Relaxed structures: P63mc GaN(10-10) on Pmn21 Cu2CdSiS4(110)

4 cells of GaN(10-10) on 1 of Cu2CdSiS4(110), with [1-210] along [001]; the film is strained by −2.2% and −4.2% in the plane and +2.2% along its normal. The learned potential PET-MAD placed the film on the substrate, for up to three pairs of terminations. DFT then relaxed up to 6 Å on each side of the interface, with the rest of the substrate held and the rest of the film rigid, and the same atoms of each slab alone.

The interface (10 Cd, 20 Cu, 56 Ga, 56 N, 40 S and 10 Si atoms), relaxed in r2SCAN+rVV10:
192
Lattice="6.2235 0 0 0 9.9296 0 0 0 57.6" pbc="T T F"
S 3.618 6.314 7.239
S 0.896 8.89 7.732
Cd 5.972 6.706 7.871
Cu 3 8.234 8.198
S 3.854 3.045 8.349
Si 3.15 4.959 8.831
S 0.994 4.838 8.949
Cu 5.929 3.002 9.038
S 4.173 9.624 9.464
Si 0.084 9.465 9.611
S 0.939 1.444 10.002
Cu 3.241 1.719 10.072
S 3.93 5.658 10.736
Cu 6.219 5.879 10.746
Cd 3.143 8.039 11.21
S 0.591 8.066 11.175
Cd 0.011 2.332 12.201
S 3.712 2.282 12.227
Cu 3.109 4.461 12.529
S 0.84 4.693 12.582
Cu 6.221 8.81 13.255
S 3.952 8.902 13.476
Si 3.154 0.931 13.791
S 1.022 0.811 13.932
S 4.133 5.447 14.321
Si 0.042 5.327 14.462
S 0.84 7.286 14.777
Cu 3.109 7.378 14.997
S 3.952 1.565 15.671
Cu 6.221 1.798 15.724
S 0.595 3.991 16.041
Cd 3.13 3.945 16.095
Cd 0.018 8.098 17.054
S 3.707 8.053 17.108
Cu 3.109 0.317 17.425
S 0.84 0.549 17.479
Cu 6.221 4.666 18.152
S 3.952 4.758 18.372
Si 3.154 6.716 18.687
S 1.022 6.597 18.829
S 4.133 1.303 19.217
Si 0.042 1.183 19.359
S 0.84 3.142 19.673
Cu 3.109 3.233 19.894
S 3.952 7.35 20.567
Cu 6.221 7.583 20.621
S 0.595 9.776 20.938
Cd 3.13 9.73 20.992
S 3.707 3.908 22.005
Cd 0.018 3.954 21.951
Cu 3.109 6.102 22.322
S 0.84 6.334 22.375
Cu 6.221 0.522 23.049
S 3.952 0.613 23.269
Si 3.154 2.572 23.584
S 1.022 2.452 23.725
S 4.133 7.088 24.114
Si 0.042 6.968 24.255
S 0.84 8.927 24.57
Cu 3.109 9.019 24.79
S 3.952 3.206 25.464
Cu 6.221 3.439 25.517
Cd 3.087 5.553 25.842
S 0.573 5.665 25.854
Cd 0.036 9.623 26.886
S 3.717 9.68 26.944
S 0.824 2.119 27.175
Cu 3.104 1.991 27.258
Cu 0.031 6.471 27.979
S 3.98 6.258 28.075
Si 3.231 8.181 28.412
S 1.111 8.342 28.841
Si 0.168 3.111 28.947
S 4.183 3.006 29.032
S 1.06 4.915 29.295
S 4.289 8.629 30.217
Cd 3.4 1.106 30.523
Cu 3.32 4.457 30.538
S 0.782 1.869 30.558
Cu 0.374 9.504 30.697
N 3.434 5.057 32.394
Ga 0.382 3.244 32.502
N 0.338 5.091 32.5
Ga 3.487 8.258 32.493
N 3.433 0.221 32.578
N 0.346 9.914 32.644
Ga 3.466 3.226 32.744
Ga 0.363 8.069 32.71
Ga 1.891 5.606 33.376
Ga 5.005 5.604 33.36
N 1.996 7.522 33.438
Ga 1.875 0.678 33.515
Ga 5.026 0.673 33.481
N 1.882 2.584 33.525
N 5.069 2.579 33.469
N 4.962 7.519 33.461
N 1.904 0.091 35.348
N 5.015 0.1 35.33
Ga 5.036 3.18 35.337
N 1.915 5.091 35.293
N 5 5.08 35.282
Ga 1.929 8.114 35.327
Ga 5.008 8.119 35.327
Ga 1.9 3.189 35.36
Ga 0.346 0.667 36.287
Ga 3.463 0.679 36.285
N 0.351 2.582 36.296
N 3.471 2.591 36.284
Ga 0.344 5.635 36.252
Ga 3.463 5.634 36.27
N 0.355 7.55 36.269
N 3.468 7.547 36.295
N 0.35 0.108 38.12
N 3.462 0.108 38.12
Ga 0.351 3.158 38.13
Ga 3.463 3.158 38.13
N 0.35 5.072 38.12
N 3.462 5.072 38.12
Ga 0.351 8.122 38.13
Ga 3.463 8.122 38.13
Ga 1.906 0.675 39.093
Ga 5.018 0.675 39.093
N 1.907 2.59 39.103
N 5.019 2.59 39.103
Ga 1.906 5.64 39.093
Ga 5.018 5.64 39.093
N 1.907 7.555 39.103
N 5.019 7.555 39.103
N 1.906 0.108 40.937
N 5.018 0.108 40.937
Ga 1.907 3.158 40.947
Ga 5.019 3.158 40.947
N 1.906 5.072 40.937
N 5.018 5.072 40.937
Ga 1.907 8.122 40.947
Ga 5.019 8.122 40.947
Ga 0.35 0.675 41.909
Ga 3.462 0.675 41.909
N 0.351 2.59 41.92
N 3.463 2.59 41.92
Ga 0.35 5.64 41.909
Ga 3.462 5.64 41.909
N 0.351 7.555 41.92
N 3.463 7.555 41.92
N 0.35 0.108 43.754
N 3.462 0.108 43.754
Ga 0.351 3.158 43.764
Ga 3.463 3.158 43.764
N 0.35 5.072 43.754
N 3.462 5.072 43.754
Ga 0.351 8.122 43.764
Ga 3.463 8.122 43.764
Ga 1.906 0.675 44.726
Ga 5.018 0.675 44.726
N 1.907 2.59 44.736
N 5.019 2.59 44.736
Ga 1.906 5.64 44.726
Ga 5.018 5.64 44.726
N 1.907 7.555 44.736
N 5.019 7.555 44.736
N 1.907 0.098 46.564
N 5.019 0.098 46.564
Ga 1.908 3.147 46.591
Ga 5.02 3.147 46.591
N 1.907 5.062 46.564
N 5.019 5.062 46.564
Ga 1.908 8.112 46.591
Ga 5.02 8.112 46.591
Ga 0.351 0.692 47.49
Ga 3.463 0.692 47.49
Ga 0.351 5.657 47.49
Ga 3.463 5.657 47.49
N 0.352 2.596 47.56
N 3.463 2.596 47.56
N 0.352 7.56 47.56
N 3.463 7.56 47.56
N 0.352 0.085 49.371
N 3.464 0.085 49.371
N 0.352 5.049 49.371
N 3.464 5.049 49.371
Ga 0.354 3.147 49.478
Ga 3.466 3.147 49.478
Ga 0.354 8.112 49.478
Ga 3.466 8.112 49.478
Ga 1.908 0.84 50.09
Ga 5.02 0.84 50.09
Ga 1.908 5.804 50.09
Ga 5.02 5.804 50.09
N 1.91 2.619 50.393
N 5.021 2.619 50.393
N 1.91 7.584 50.393
N 5.021 7.584 50.393

The strained slab of P63mc GaN(10-10) alone (56 Ga and 56 N atoms), relaxed in r2SCAN+rVV10:
112
Lattice="6.2235 0 0 0 9.9296 0 0 0 32" pbc="T T F"
N 0.354 0.128 7.041
N 3.466 0.127 7.041
N 0.354 5.092 7.041
N 3.466 5.092 7.041
Ga 0.354 3.31 7.322
Ga 3.466 3.31 7.322
Ga 0.354 8.275 7.322
Ga 3.466 8.275 7.322
Ga 1.91 0.659 7.942
Ga 5.022 0.659 7.942
Ga 1.91 5.624 7.942
Ga 5.022 5.623 7.942
N 1.91 2.562 8.054
N 5.022 2.562 8.054
N 1.91 7.527 8.054
N 5.022 7.526 8.054
N 1.91 0.107 9.87
N 5.022 0.107 9.87
Ga 1.91 3.17 9.934
Ga 5.022 3.17 9.934
N 1.91 5.072 9.87
N 5.022 5.072 9.87
Ga 1.91 8.135 9.934
Ga 5.022 8.135 9.934
Ga 0.354 0.661 10.833
Ga 3.466 0.661 10.833
Ga 0.354 5.626 10.833
Ga 3.466 5.626 10.833
N 0.354 2.577 10.863
N 3.466 2.577 10.863
N 0.354 7.542 10.863
N 3.466 7.542 10.863
N 0.353 0.104 12.692
N 3.465 0.104 12.692
Ga 0.354 3.154 12.702
Ga 3.466 3.154 12.702
N 0.353 5.068 12.692
N 3.465 5.068 12.692
Ga 0.354 8.118 12.702
Ga 3.466 8.118 12.702
Ga 1.909 0.671 13.664
Ga 5.021 0.671 13.664
N 1.91 2.586 13.675
N 5.022 2.586 13.675
Ga 1.909 5.636 13.664
Ga 5.021 5.636 13.664
N 1.91 7.551 13.675
N 5.022 7.551 13.675
N 1.909 0.104 15.509
N 5.02 0.104 15.509
Ga 1.91 3.154 15.519
Ga 5.022 3.154 15.519
N 1.909 5.068 15.509
N 5.02 5.068 15.509
Ga 1.91 8.118 15.519
Ga 5.022 8.118 15.519
Ga 0.353 0.671 16.481
Ga 3.465 0.671 16.481
N 0.354 2.586 16.491
N 3.466 2.586 16.491
Ga 0.353 5.636 16.481
Ga 3.465 5.636 16.481
N 0.354 7.551 16.491
N 3.466 7.551 16.491
N 0.353 0.104 18.325
N 3.465 0.104 18.325
Ga 0.354 3.154 18.335
Ga 3.466 3.154 18.335
N 0.353 5.068 18.325
N 3.465 5.068 18.325
Ga 0.354 8.118 18.335
Ga 3.466 8.118 18.335
Ga 1.909 0.671 19.297
Ga 5.021 0.671 19.297
N 1.91 2.586 19.308
N 5.022 2.586 19.308
Ga 1.909 5.636 19.297
Ga 5.021 5.636 19.297
N 1.91 7.551 19.308
N 5.022 7.551 19.308
N 1.91 0.094 21.136
N 5.022 0.094 21.136
N 1.91 5.058 21.136
N 5.022 5.058 21.136
Ga 1.911 3.143 21.163
Ga 5.023 3.143 21.163
Ga 1.911 8.108 21.163
Ga 5.023 8.108 21.163
Ga 0.354 0.688 22.061
Ga 3.466 0.688 22.061
N 0.355 2.592 22.132
N 3.466 2.592 22.132
Ga 0.354 5.653 22.061
Ga 3.466 5.653 22.061
N 0.355 7.556 22.132
N 3.466 7.556 22.132
N 0.355 0.081 23.943
N 3.467 0.081 23.943
N 0.355 5.045 23.943
N 3.467 5.045 23.943
Ga 0.357 3.144 24.049
Ga 3.469 3.144 24.049
Ga 0.357 8.108 24.049
Ga 3.469 8.108 24.049
Ga 1.911 0.836 24.662
Ga 5.023 0.836 24.662
Ga 1.911 5.801 24.662
Ga 5.023 5.801 24.662
N 1.913 2.615 24.965
N 5.024 2.615 24.965
N 1.913 7.58 24.965
N 5.024 7.58 24.965
